Relaxed crystal structures

Lu2AsTe (R-3m), relaxed in r2SCAN:
{"group": "R-3m", "cell": {"a": 4.099, "c": 20.673}, "sites": [["Lu", "6c", 0, 0, 0.2617], ["As", "3a", 0, 0, 0], ["Te", "3b", 0, 0, 0.5]]}
